Relaxed surfaces of NbInO3 (Fd-3m)

Miller indices refer to the conventional cell with roughly a = 10.6 Å. A slab's termination, or an adsorbate's site, needn't be the most stable one. Unless it was free, the lattice is the bulk crystal's, which may come from another functional.

A (210) slab (20 In, 20 Nb and 60 O atoms), relaxed in r2SCAN with the first 38 atoms held:
100
Lattice="10.5775 0 0 -5.2888 11.826 0 0 0 26.606" pbc="T T F"
O 6.611 8.267 11.228
Nb 0 0 11.529
In 5.289 0 11.529
O 1.322 4.429 11.541
In -2.644 5.913 11.529
Nb 2.644 5.913 11.529
O 3.967 7.397 11.517
O -1.322 3.56 11.831
O -1.97 10.052 12.12
O 4.615 10.052 12.12
O 3.967 4.719 12.41
O 9.255 0.881 12.723
In 2.644 2.365 12.712
Nb 7.933 2.365 12.712
O 6.611 3.849 12.7
In 0 8.278 12.712
Nb 5.289 8.278 12.712
O 1.322 0.012 13.013
O 1.97 6.504 13.303
O 5.963 6.504 13.303
O 6.611 1.171 13.593
O 3.967 0.302 13.883
In 0 4.73 13.894
Nb 5.289 4.73 13.894
O -3.967 9.159 13.906
Nb -2.644 10.643 13.894
In 2.644 10.643 13.894
O 3.967 8.29 14.196
O 4.615 2.957 14.486
O 8.607 2.957 14.486
O -1.322 9.449 14.775
In 0 1.183 15.077
Nb 5.289 1.183 15.077
O 3.967 5.612 15.089
In -2.644 7.096 15.077
Nb 2.644 7.096 15.077
O 1.322 8.58 15.065
O 6.611 4.742 15.378
In 8.767 3.358 6.971
O 3.535 4.051 7.026
O 7.57 1.598 7.59
O 1.244 5.987 7.593
O -1.539 6.845 7.559
In 6.823 6.909 7.644
In 5.667 10.697 8.065
Nb 2.49 4.688 8.236
O 0.785 8.593 8.164
O -3.493 8.919 8.614
Nb -0.132 6.838 8.656
O 1.352 3.335 8.881
O 1.45 11.349 9.094
O 9.269 2.643 9.224
Nb 7.994 1.08 9.268
O -1.359 10.688 9.335
Nb 0.34 9.876 9.407
In 2.819 1.092 9.526
In 3.407 8.401 9.563
O -0.584 5.3 9.722
O 3.571 5.153 9.765
O 4.157 11.782 9.851
O -1.095 8.203 9.997
In 5.571 4.174 10.252
O 1.633 6.924 10.271
Nb -2.717 9.359 10.268
O -3.861 11.023 10.289
Nb -0.017 3.514 10.364
O 7.198 1.773 10.861
O 0.692 1.762 10.983
O 0.931 9.694 11.202
O 0.671 11.235 15.623
O -3.41 11.172 15.701
O 1.568 5.978 16.212
O 6.692 1.939 16.288
Nb 7.906 3.675 16.334
Nb -0.058 9.443 16.264
O -1.296 4.999 16.436
In 5.537 8.808 16.379
O 4.151 1.221 16.749
O 3.505 7.829 16.844
O -0.55 7.7 16.875
In 2.662 11.805 16.919
In 3.194 4.5 17.058
O 1.407 1.618 17.203
Nb 2.71 0.096 17.27
O 9.145 2.305 17.263
O -1.364 10.326 17.381
O 1.343 9.724 17.737
Nb -0.132 6.02 17.854
O 7.063 4.052 17.991
Nb 0.127 2.5 18.323
O 0.697 4.308 18.352
Nb 2.441 8.313 18.377
In 5.793 2.234 18.55
In 6.856 6.109 18.847
O 1.265 6.924 18.897
O -1.506 6.078 18.987
O -3.005 11.547 18.98
O 3.501 8.865 19.615
In -1.93 9.728 19.676
O -0.083 1.809 19.879

A (210) slab (20 In, 20 Nb and 60 O atoms), relaxed in r2SCAN with the first 40 atoms held:
100
Lattice="10.5775 0 0 -5.2888 11.826 0 0 0 26.3162" pbc="T T F"
O 3.967 11.814 10.938
Nb 0 3.548 11.239
In 5.289 3.548 11.239
Nb -2.644 9.461 11.239
In 2.644 9.461 11.239
O -3.967 10.945 11.228
O -1.322 7.977 11.251
O 1.322 7.107 11.541
O 0.674 1.774 11.831
O 7.259 1.774 11.831
O 6.611 8.267 12.12
Nb 0 0 12.422
In 5.289 0 12.422
O 1.322 4.429 12.434
In -2.644 5.913 12.422
Nb 2.644 5.913 12.422
O 3.967 7.397 12.41
O -1.322 3.56 12.723
O -1.97 10.052 13.013
O 4.615 10.052 13.013
O 3.967 4.719 13.303
O 9.255 0.881 13.616
In 2.644 2.365 13.605
Nb 7.933 2.365 13.605
O 6.611 3.849 13.593
In 0 8.278 13.605
Nb 5.289 8.278 13.605
O 1.322 0.012 13.906
O 1.97 6.504 14.196
O 5.963 6.504 14.196
O 6.611 1.171 14.486
O 3.967 0.302 14.775
In 0 4.73 14.787
Nb 5.289 4.73 14.787
O -3.967 9.159 14.799
Nb -2.644 10.643 14.787
In 2.644 10.643 14.787
O 3.967 8.29 15.089
O 4.615 2.957 15.378
O 8.607 2.957 15.378
In -0.336 11 5.549
O -3.456 7.77 6.671
O 1.27 10.51 7.236
O -1.323 9.807 7.321
In 3.521 10.411 7.511
O 4.65 0.568 7.575
In -0.476 2.263 7.697
O 3.768 3.802 7.89
Nb -2.442 8.385 7.919
O 8.642 0.688 8.309
Nb 4.74 2.178 8.471
O -1.298 7.012 8.566
Nb 0.112 10.556 8.689
O 1.429 6.192 8.76
O 6.491 2.42 9.033
Nb 2.472 4.709 9.032
In 7.943 4.796 9.077
In 1.909 0.369 9.396
O 0.597 8.884 9.422
O -3.503 8.748 9.475
O 1.258 3.468 9.613
O 1.204 11.632 9.832
O 3.783 1.801 9.94
O 9.194 2.734 9.99
O -1.551 10.543 9.992
Nb 8 1.129 10.062
Nb 0.02 7.108 10.082
In 5.193 7.506 10.081
O -0.607 5.314 10.545
O 3.323 5.195 10.573
O -1.553 9.461 15.883
Nb 5.389 1.172 15.993
O 3.798 5.463 15.979
Nb 2.711 7.256 16.115
O 1.221 8.523 16.186
O 6.484 4.702 16.335
In 2.569 3.676 16.383
In 9.347 0.919 16.463
O 0.527 11.239 16.579
O -3.447 11.357 16.574
In -3.194 8.001 16.696
O 1.308 5.854 16.886
O -1.43 5.227 16.982
O 6.723 2.026 17.094
Nb 7.85 3.611 17.349
O 3.898 1.394 17.401
Nb 0.111 9.559 17.544
O 3.369 7.679 17.741
O -1.093 2.549 17.911
Nb -0.136 6.004 18.039
Nb 2.772 0.091 18.061
O -0.605 7.804 18.26
In 5.424 5.597 18.424
O -1.397 10.493 18.548
In 0.874 2.916 18.587
O 1.435 9.712 18.711
O 7.278 4.264 18.901
In 3.659 9.522 18.993
O 1.595 0.988 19.18
O 0.259 4.835 19.393

A (110) slab (12 In, 12 Nb and 36 O atoms), relaxed in r2SCAN with the first 20 atoms held:
60
Lattice="7.4794 0 0 0 10.5775 0 0 0 27.4108" pbc="T T F"
Nb 0 0 12.541
Nb 3.74 0 12.541
O 5.61 0.674 12.541
O 1.87 3.319 12.541
In 0 5.289 12.541
In 3.74 5.289 12.541
O 5.61 7.259 12.541
O 1.87 9.903 12.541
O 0.458 1.322 13.953
O 3.282 1.322 13.953
O 4.198 9.255 13.953
O 7.021 9.255 13.953
Nb 1.87 2.644 14.411
In 5.61 2.644 14.411
In 1.87 7.933 14.411
Nb 5.61 7.933 14.411
O 0.458 3.967 14.869
O 3.282 3.967 14.869
O 4.198 6.611 14.869
O 7.021 6.611 14.869
In 3.228 1.943 7.18
O 3.818 4.124 7.228
O 6.075 5.127 8.326
O 2.041 5.885 8.383
Nb 3.897 5.194 8.655
In 7.187 1.083 8.805
O 1.687 2.237 8.811
Nb 0.257 5.494 9.052
O 4.588 6.92 9.609
O 3.47 4.043 10.022
In 1.747 8.842 10.01
O 7.31 6.964 10.077
O 0.595 4.201 10.284
Nb 1.97 2.59 10.691
Nb 5.576 7.996 10.833
O 6.943 9.379 10.961
O 0.546 1.345 11.068
O 3.394 1.421 11.087
In 5.575 2.665 11.145
O 4.203 9.252 11.06
O 1.989 1.876 16.134
O 5.602 8.706 16.241
O 5.604 4.754 16.335
Nb 3.641 5.222 16.387
Nb 7.465 5.152 16.364
O 1.88 6.008 16.395
In 4.325 1.892 16.845
In 1.666 10.353 17.039
O 3.294 3.803 17.58
O 0.52 3.929 17.634
O 4.095 6.661 17.804
O 7.147 6.673 17.763
Nb 5.635 7.774 17.845
O 0.395 1.046 18.334
O 3.144 1.085 18.328
Nb 1.676 2.491 18.486
In 1.839 7.369 18.641
O 5.782 8.963 19.158
In 6.158 0.633 19.801
O 1.639 2.968 20.13
